Relaxed structures from a DFT study of Sb on Si's site at the perfect 60° dislocation in Si (Fd-3m)

They can include metastable forms and reference structures, such as a clean host or a free molecule. Learned potentials proposed many of the starting structures, and made any amorphous part.

The defect in the dipole's cell (SbSi575, charge -1), relaxed in r2SCAN:
576
Lattice="18.2425 -18.9558 -1.0481 21.6862 18.9558 0.6063 0 0 15.3992" pbc="T T T"
Si 23.814 -0.392 -0.184
Si 25.95 0.46 -0.193
Si 17.617 -2.763 -0.062
Si 19.84 -16.199 0.008
Si 22.115 -15.396 0.021
Si 20.045 -6.721 0.049
Si 22.256 -5.923 0.048
Si 15.468 -3.6 0.005
Si 22.093 -3.559 -0.035
Si 24.297 -2.729 -0.016
Si 15.523 -15.426 0.065
Si 15.658 -13.078 0.134
Si 22.279 -13.033 0.07
Si 24.547 -12.276 0.111
Si 17.861 -12.245 0.087
Si 17.896 -9.889 0.105
Si 24.584 -9.888 0.108
Si 20.105 -9.082 0.081
Si 13.494 -6.837 0.144
Si 26.803 -6.689 0.122
Si 15.636 -5.953 0.085
Sb 29.135 -3.282 0.112
Si 11.286 -3.18 0.142
Si 13.542 -9.155 0.174
Si 26.838 -9.106 0.167
Si 29.086 -5.953 0.19
Si 11.342 -9.885 0.341
Si 10.88 -0.932 0.328
Si 31.794 -2.575 0.365
Si 9.118 -6.141 0.481
Si 38.805 -0.431 0.51
Si 32.304 -0.26 0.45
Si 34.572 0.422 0.515
Si 6.902 -6.778 0.603
Si 9.129 -3.855 0.588
Si 34.993 2.748 0.728
Si 4.967 -2.737 0.754
Si 30.808 3.84 0.894
Si 33.035 6.763 0.878
Si 5.419 -0.403 0.967
Si 7.694 0.314 1.035
Si 1.141 0.421 0.971
Si 30.817 6.127 1
Si 8.397 2.62 1.132
Si 28.593 9.87 1.14
Si 29.067 0.91 1.153
Si 28.652 3.161 1.338
Si 10.836 3.285 1.341
Si 10.839 5.738 1.296
Si 26.439 6.821 1.336
Si 13.087 9.045 1.315
Si 26.393 9.141 1.307
Si 24.285 13.076 1.348
Si 17.674 5.907 1.433
Si 24.295 5.944 1.396
Si 13.09 6.623 1.359
Si 19.884 6.707 1.431
Si 19.83 9.07 1.401
Si 15.339 9.848 1.374
Si 22.039 9.881 1.376
Si 15.391 12.239 1.372
Si 22.08 12.24 1.394
Si 17.658 13.011 1.412
Si 24.434 15.428 1.416
Si 15.619 2.72 1.495
Si 22.309 2.752 1.542
Si 17.827 3.543 1.515
Si 24.457 3.592 1.477
Si 17.835 15.374 1.462
Si 20.107 16.189 1.474
Si 13.967 -0.461 1.673
Si 20.533 -0.412 1.727
Si 16.107 0.384 1.662
Si 22.709 0.41 1.736
Si 27.174 -0.245 1.768
Si 18.78 -15.394 1.945
Si 18.747 -3.569 1.879
Si 14.366 -2.812 1.925
Si 20.93 -2.759 1.869
Si 16.552 -16.242 1.97
Si 18.945 -13.036 2.002
Si 21.179 -12.232 1.997
Si 21.223 -9.867 2.006
Si 16.798 -9.099 2.036
Si 23.458 -9.08 2.023
Si 16.734 -6.747 2.011
Si 23.413 -6.701 1.986
Si 18.918 -5.928 1.967
Si 25.648 -5.89 2.03
Si 12.352 -3.909 2.046
Si 25.5 -3.506 1.952
Si 14.59 -12.267 2.067
Si 14.615 -9.93 2.095
Si 27.971 -9.934 2.115
Si 12.429 -6.192 2.122
Si 27.692 -2.552 2.136
Si 30.242 -6.664 2.168
Si 32.523 -5.9 2.245
Si 10.236 -9.165 2.305
Si 32.695 -3.52 2.331
Si 31.192 0.712 2.275
Si 10.222 -6.864 2.366
Si 35.016 -2.768 2.358
Si 35.532 -0.438 2.441
Si 8.108 -2.947 2.548
Si 37.788 0.381 2.457
Si 5.852 -5.955 2.552
Si 5.918 -3.627 2.647
Si 33.981 3.607 2.671
Si 10.833 -0.899 2.774
Si 31.771 2.939 2.761
Si 34.069 5.939 2.774
Si 2.183 -0.392 2.897
Si 4.464 0.416 2.936
Si 8.555 -0.664 2.956
Si 4.959 2.748 2.994
Si 29.722 6.829 2.976
Si 29.696 9.132 3.036
Si 7.299 3.467 3.059
Si 7.421 5.855 3.093
Si 27.554 6.051 3.242
Si 9.707 6.59 3.198
Si 11.963 9.87 3.229
Si 25.302 9.942 3.226
Si 12.143 2.62 3.321
Si 14.282 5.868 3.307
Si 16.516 6.683 3.345
Si 23.188 6.734 3.319
Si 16.477 9.061 3.31
Si 23.13 9.088 3.294
Si 18.712 9.853 3.326
Si 18.762 12.219 3.336
Si 25.33 12.269 3.259
Si 20.997 13.03 3.331
Si 25.558 2.816 3.423
Si 14.391 3.486 3.384
Si 21.173 3.56 3.448
Si 27.654 3.725 3.37
Si 21.005 5.918 3.363
Si 21.174 15.389 3.39
Si 23.411 16.23 3.371
Si 12.68 0.3 3.5
Si 18.991 2.747 3.462
Si 17.216 -0.426 3.63
Si 19.379 0.4 3.623
Si 23.922 -0.385 3.684
Si 26.082 0.51 3.702
Si 22.091 -3.554 3.819
Si 17.626 -2.768 3.795
Si 19.843 -16.193 3.86
Si 15.493 -15.436 3.901
Si 22.115 -15.384 3.87
Si 22.283 -13.023 3.92
Si 17.854 -12.252 3.935
Si 20.103 -9.084 3.929
Si 20.046 -6.72 3.896
Si 15.635 -5.959 3.941
Si 22.258 -5.921 3.898
Si 15.479 -3.605 3.851
Si 11.208 -3 3.855
Si 24.301 -2.735 3.851
Si 15.647 -13.082 3.972
Si 24.551 -12.262 3.958
Si 17.893 -9.892 3.954
Si 24.594 -9.873 3.957
Si 26.847 -9.081 4.018
Si 13.507 -6.876 4.049
Si 26.836 -6.657 3.975
Si 29.082 -5.77 4.037
Si 29.089 -3.318 4.015
Si 13.546 -9.186 4.053
Si 11.339 -9.908 4.197
Si 31.515 -2.637 4.197
Si 32.087 -0.305 4.212
Si 9.127 -6.095 4.319
Si 34.43 0.405 4.326
Si 6.912 -6.751 4.445
Si 9.121 -3.796 4.412
Si 38.819 -0.435 4.369
Si 4.993 -2.739 4.621
Si 34.952 2.728 4.561
Si 33.025 6.738 4.737
Si 1.132 0.43 4.817
Si 30.816 3.783 4.771
Si 5.52 -0.416 4.858
Si 30.809 6.082 4.862
Si 7.864 0.292 4.973
Si 8.429 2.625 4.993
Si 28.596 9.895 4.984
Si 26.427 6.861 5.131
Si 26.39 9.173 5.127
Si 10.85 3.291 5.2
Si 10.845 5.74 5.152
Si 24.295 5.953 5.241
Si 13.094 6.62 5.214
Si 13.089 9.04 5.175
Si 15.338 9.847 5.228
Si 22.04 9.882 5.227
Si 15.389 12.236 5.23
Si 22.082 12.241 5.247
Si 24.292 13.071 5.21
Si 15.608 2.72 5.342
Si 28.728 2.985 5.323
Si 24.446 3.6 5.334
Si 17.67 5.904 5.285
Si 19.883 6.705 5.285
Si 19.83 9.069 5.253
Si 17.655 13.007 5.264
Si 17.843 15.369 5.325
Si 24.451 15.426 5.281
Si 20.11 16.188 5.327
Si 22.302 2.757 5.386
Si 17.823 3.537 5.365
Si 13.835 -0.506 5.496
Si 16.002 0.373 5.497
Si 20.546 -0.412 5.558
Si 22.709 0.414 5.552
Si 18.749 -3.573 5.734
Si 20.93 -2.76 5.722
Si 27.254 -0.312 5.684
Si 16.533 -16.239 5.811
Si 18.769 -15.398 5.793
Si 21.176 -12.235 5.847
Si 23.414 -6.704 5.836
Si 18.925 -5.93 5.818
Si 12.28 -3.741 5.809
Si 25.536 -3.508 5.797
Si 14.367 -2.815 5.762
Si 18.94 -13.04 5.851
Si 14.607 -12.283 5.923
Si 21.221 -9.869 5.856
Si 16.803 -9.098 5.887
Si 23.458 -9.082 5.873
Si 16.742 -6.744 5.861
Si 12.38 -6.066 5.938
Si 25.647 -5.891 5.877
Si 27.782 -2.635 5.874
Si 14.632 -9.956 5.955
Si 27.974 -9.923 5.962
Si 30.228 -6.622 5.988
Si 10.239 -9.146 6.145
Si 32.511 -5.879 6.09
Si 32.642 -3.491 6.128
Si 10.213 -6.843 6.205
Si 34.982 -2.76 6.19
Si 35.482 -0.43 6.248
Si 31.385 0.648 6.227
Si 37.761 0.384 6.285
Si 5.87 -5.951 6.407
Si 8.171 -2.948 6.422
Si 29.106 0.884 6.405
Si 5.964 -3.619 6.512
Si 34.022 3.612 6.534
Si 31.831 2.932 6.633
Si 34.085 5.941 6.629
Si 2.164 -0.388 6.728
Si 4.425 0.429 6.746
Si 4.959 2.754 6.835
Si 29.713 6.849 6.815
Si 8.757 -0.723 6.914
Si 7.299 3.485 6.9
Si 7.422 5.869 6.938
Si 29.699 9.151 6.876
Si 9.707 6.603 7.046
Si 27.582 3.894 7.133
Si 27.506 6.177 7.058
Si 23.135 9.092 7.145
Si 11.958 9.899 7.071
Si 25.32 9.917 7.086
Si 25.349 12.255 7.114
Si 12.146 2.588 7.18
Si 14.388 3.475 7.238
Si 14.28 5.859 7.16
Si 21.013 5.916 7.214
Si 16.512 6.679 7.197
Si 23.195 6.74 7.169
Si 16.475 9.057 7.161
Si 18.71 9.851 7.177
Si 18.759 12.217 7.187
Si 20.993 13.027 7.181
Si 21.168 15.385 7.241
Si 23.398 16.234 7.214
Si 18.993 2.747 7.311
Si 25.566 2.802 7.254
Si 21.177 3.556 7.3
Si 17.213 -0.421 7.444
Si 12.743 0.274 7.425
Si 23.823 -0.398 7.516
Si 19.39 0.4 7.452
Si 25.961 0.451 7.507
Si 17.613 -2.763 7.637
Si 19.84 -16.198 7.707
Si 22.116 -15.393 7.72
Si 20.045 -6.722 7.749
Si 22.256 -5.924 7.747
Si 15.465 -3.601 7.705
Si 22.099 -3.559 7.664
Si 24.307 -2.736 7.683
Si 15.507 -15.438 7.765
Si 15.652 -13.087 7.833
Si 22.283 -13.029 7.77
Si 17.856 -12.25 7.787
Si 24.552 -12.266 7.81
Si 17.894 -9.892 7.805
Si 24.596 -9.874 7.807
Si 20.104 -9.084 7.78
Si 13.494 -6.837 7.844
Si 26.842 -6.653 7.821
Si 15.635 -5.953 7.785
Si 29.101 -3.309 7.836
Si 11.286 -3.18 7.842
Si 13.541 -9.155 7.873
Si 26.849 -9.077 7.866
Si 29.09 -5.763 7.886
Si 11.342 -9.885 8.041
Si 10.88 -0.932 8.028
Si 31.541 -2.635 8.052
Si 32.25 -0.331 8.147
Si 9.119 -6.141 8.181
Si 38.802 -0.43 8.21
Si 34.524 0.391 8.215
Si 6.902 -6.778 8.303
Si 9.13 -3.854 8.287
Si 34.975 2.724 8.427
Si 4.971 -2.737 8.454
Si 30.808 3.84 8.593
Si 33.035 6.764 8.577
Si 5.421 -0.403 8.666
Si 7.696 0.315 8.735
Si 1.141 0.421 8.671
Si 30.818 6.126 8.699
Si 8.398 2.621 8.832
Si 28.593 9.871 8.84
Si 29.059 0.917 8.851
Si 28.651 3.165 9.037
Si 10.836 3.286 9.04
Si 10.84 5.739 8.995
Si 26.44 6.822 9.036
Si 13.084 9.052 9.014
Si 26.393 9.141 9.007
Si 24.286 13.075 9.048
Si 17.674 5.907 9.133
Si 24.294 5.946 9.093
Si 13.09 6.628 9.059
Si 19.885 6.707 9.131
Si 19.831 9.07 9.1
Si 15.336 9.854 9.074
Si 22.039 9.881 9.076
Si 15.383 12.246 9.072
Si 22.082 12.24 9.094
Si 17.652 13.014 9.112
Si 24.438 15.427 9.116
Si 15.619 2.719 9.195
Si 22.309 2.752 9.24
Si 17.826 3.543 9.214
Si 24.457 3.596 9.168
Si 17.824 15.379 9.162
Si 20.101 16.189 9.174
Si 13.967 -0.462 9.373
Si 20.533 -0.411 9.424
Si 27.19 -0.284 9.449
Si 16.107 0.383 9.361
Si 22.709 0.409 9.429
Si 18.777 -15.394 9.644
Si 18.743 -3.57 9.576
Si 25.538 -3.499 9.637
Si 14.365 -2.812 9.625
Si 20.924 -2.76 9.561
Si 16.548 -16.243 9.668
Si 18.944 -13.037 9.701
Si 21.179 -12.232 9.695
Si 21.224 -9.867 9.705
Si 16.797 -9.101 9.735
Si 23.459 -9.078 9.721
Si 16.733 -6.748 9.71
Si 23.417 -6.699 9.683
Si 18.916 -5.929 9.665
Si 25.65 -5.883 9.718
Si 12.352 -3.909 9.746
Si 27.778 -2.605 9.679
Si 14.589 -12.269 9.766
Si 14.614 -9.931 9.794
Si 27.974 -9.927 9.809
Si 30.228 -6.63 9.832
Si 12.429 -6.192 9.821
Si 32.511 -5.889 9.945
Si 10.236 -9.165 10.004
Si 32.642 -3.506 9.981
Si 34.982 -2.767 10.047
Si 31.184 0.708 9.964
Si 10.222 -6.863 10.066
Si 35.522 -0.443 10.134
Si 8.11 -2.947 10.248
Si 37.78 0.38 10.154
Si 5.852 -5.955 10.252
Si 5.92 -3.627 10.348
Si 33.978 3.604 10.368
Si 10.834 -0.899 10.474
Si 31.77 2.933 10.457
Si 34.068 5.936 10.473
Si 2.185 -0.392 10.596
Si 4.466 0.416 10.635
Si 8.555 -0.664 10.656
Si 4.96 2.748 10.693
Si 29.722 6.829 10.675
Si 29.696 9.133 10.735
Si 7.3 3.469 10.758
Si 7.423 5.858 10.791
Si 27.555 6.052 10.942
Si 9.707 6.595 10.896
Si 11.958 9.894 10.919
Si 25.303 9.942 10.926
Si 12.144 2.62 11.021
Si 14.284 5.867 11.003
Si 16.516 6.684 11.044
Si 23.188 6.733 11.018
Si 16.476 9.063 11.007
Si 23.13 9.087 10.994
Si 18.713 9.854 11.025
Si 18.761 12.22 11.033
Si 25.331 12.269 10.959
Si 20.997 13.03 11.029
Si 25.557 2.819 11.109
Si 14.391 3.485 11.082
Si 21.173 3.56 11.145
Si 27.654 3.726 11.069
Si 21.005 5.917 11.062
Si 21.177 15.389 11.085
Si 23.413 16.229 11.069
Si 12.681 0.301 11.2
Si 18.991 2.747 11.161
Si 17.216 -0.426 11.329
Si 19.379 0.4 11.321
Si 23.918 -0.383 11.378
Si 26.078 0.514 11.361
Si 22.086 -3.555 11.505
Si 17.626 -2.769 11.493
Si 24.295 -2.735 11.515
Si 19.843 -16.193 11.557
Si 15.493 -15.436 11.6
Si 22.115 -15.385 11.569
Si 22.283 -13.023 11.618
Si 17.854 -12.252 11.634
Si 20.103 -9.084 11.627
Si 20.045 -6.721 11.595
Si 15.635 -5.96 11.64
Si 22.257 -5.921 11.593
Si 15.479 -3.605 11.55
Si 29.09 -3.319 11.64
Si 11.208 -3 11.556
Si 15.646 -13.082 11.671
Si 24.551 -12.263 11.657
Si 17.892 -9.892 11.653
Si 24.594 -9.873 11.654
Si 26.847 -9.081 11.713
Si 13.507 -6.876 11.748
Si 26.835 -6.657 11.663
Si 29.082 -5.771 11.725
Si 13.545 -9.187 11.752
Si 11.338 -9.909 11.896
Si 31.514 -2.635 11.886
Si 32.085 -0.304 11.903
Si 9.127 -6.095 12.019
Si 34.429 0.404 12.022
Si 6.912 -6.751 12.145
Si 9.121 -3.796 12.112
Si 38.819 -0.435 12.062
Si 4.993 -2.739 12.321
Si 34.951 2.727 12.259
Si 33.025 6.737 12.435
Si 1.132 0.43 12.514
Si 30.816 3.781 12.467
Si 5.52 -0.416 12.558
Si 30.808 6.081 12.561
Si 7.864 0.292 12.673
Si 8.429 2.626 12.692
Si 28.596 9.895 12.684
Si 10.845 5.74 12.848
Si 26.427 6.861 12.832
Si 26.39 9.173 12.828
Si 10.85 3.292 12.898
Si 24.296 5.951 12.939
Si 13.094 6.621 12.907
Si 13.088 9.041 12.857
Si 15.337 9.848 12.924
Si 22.04 9.881 12.927
Si 15.388 12.238 12.92
Si 22.083 12.241 12.946
Si 24.292 13.071 12.909
Si 15.608 2.72 13.041
Si 28.728 2.983 13.024
Si 24.447 3.597 13.027
Si 17.671 5.903 12.983
Si 19.883 6.704 12.984
Si 19.83 9.068 12.951
Si 17.655 13.007 12.961
Si 17.842 15.369 13.002
Si 24.451 15.426 12.98
Si 20.11 16.188 13.018
Si 22.301 2.759 13.084
Si 17.823 3.537 13.065
Si 13.835 -0.506 13.195
Si 16.003 0.372 13.196
Si 22.707 0.416 13.246
Si 20.545 -0.412 13.256
Si 18.752 -3.573 13.432
Si 20.933 -2.759 13.416
Si 27.673 -2.584 13.387
Si 27.229 -0.259 13.356
Si 16.538 -16.236 13.509
Si 18.772 -15.397 13.492
Si 21.176 -12.236 13.546
Si 23.408 -6.708 13.534
Si 18.925 -5.93 13.517
Si 12.28 -3.741 13.509
Si 25.479 -3.52 13.475
Si 14.368 -2.815 13.462
Si 18.941 -13.039 13.55
Si 14.607 -12.282 13.622
Si 21.219 -9.87 13.555
Si 16.803 -9.098 13.586
Si 23.456 -9.086 13.571
Si 16.742 -6.744 13.561
Si 12.381 -6.066 13.638
Si 25.643 -5.901 13.565
Si 14.632 -9.955 13.654
Si 27.972 -9.929 13.657
Si 30.243 -6.653 13.655
Si 10.239 -9.147 13.845
Si 32.52 -5.887 13.791
Si 32.689 -3.5 13.787
Si 10.213 -6.843 13.905
Si 35.015 -2.76 13.88
Si 35.493 -0.425 13.941
Si 31.39 0.651 13.918
Si 37.769 0.386 13.982
Si 5.869 -5.951 14.107
Si 8.17 -2.948 14.122
Si 29.109 0.878 14.108
Si 5.962 -3.619 14.212
Si 34.023 3.614 14.232
Si 31.831 2.937 14.332
Si 34.085 5.943 14.328
Si 2.163 -0.388 14.426
Si 4.424 0.429 14.445
Si 4.958 2.753 14.534
Si 29.713 6.849 14.514
Si 8.756 -0.723 14.614
Si 7.299 3.483 14.599
Si 7.421 5.866 14.636
Si 29.699 9.15 14.575
Si 9.707 6.598 14.744
Si 27.583 3.892 14.834
Si 27.507 6.176 14.758
Si 23.135 9.089 14.845
Si 11.964 9.876 14.762
Si 25.32 9.917 14.786
Si 25.348 12.256 14.814
Si 12.146 2.588 14.879
Si 14.388 3.476 14.937
Si 14.279 5.86 14.857
Si 21.013 5.916 14.913
Si 16.512 6.678 14.895
Si 23.196 6.736 14.869
Si 16.475 9.056 14.857
Si 18.709 9.85 14.875
Si 18.759 12.216 14.883
Si 20.993 13.027 14.879
Si 21.166 15.385 14.935
Si 23.395 16.234 14.912
Si 18.994 2.746 15.011
Si 25.561 2.809 14.955
Si 21.178 3.556 15
Si 17.215 -0.421 15.144
Si 12.743 0.274 15.125
Si 19.391 0.399 15.152
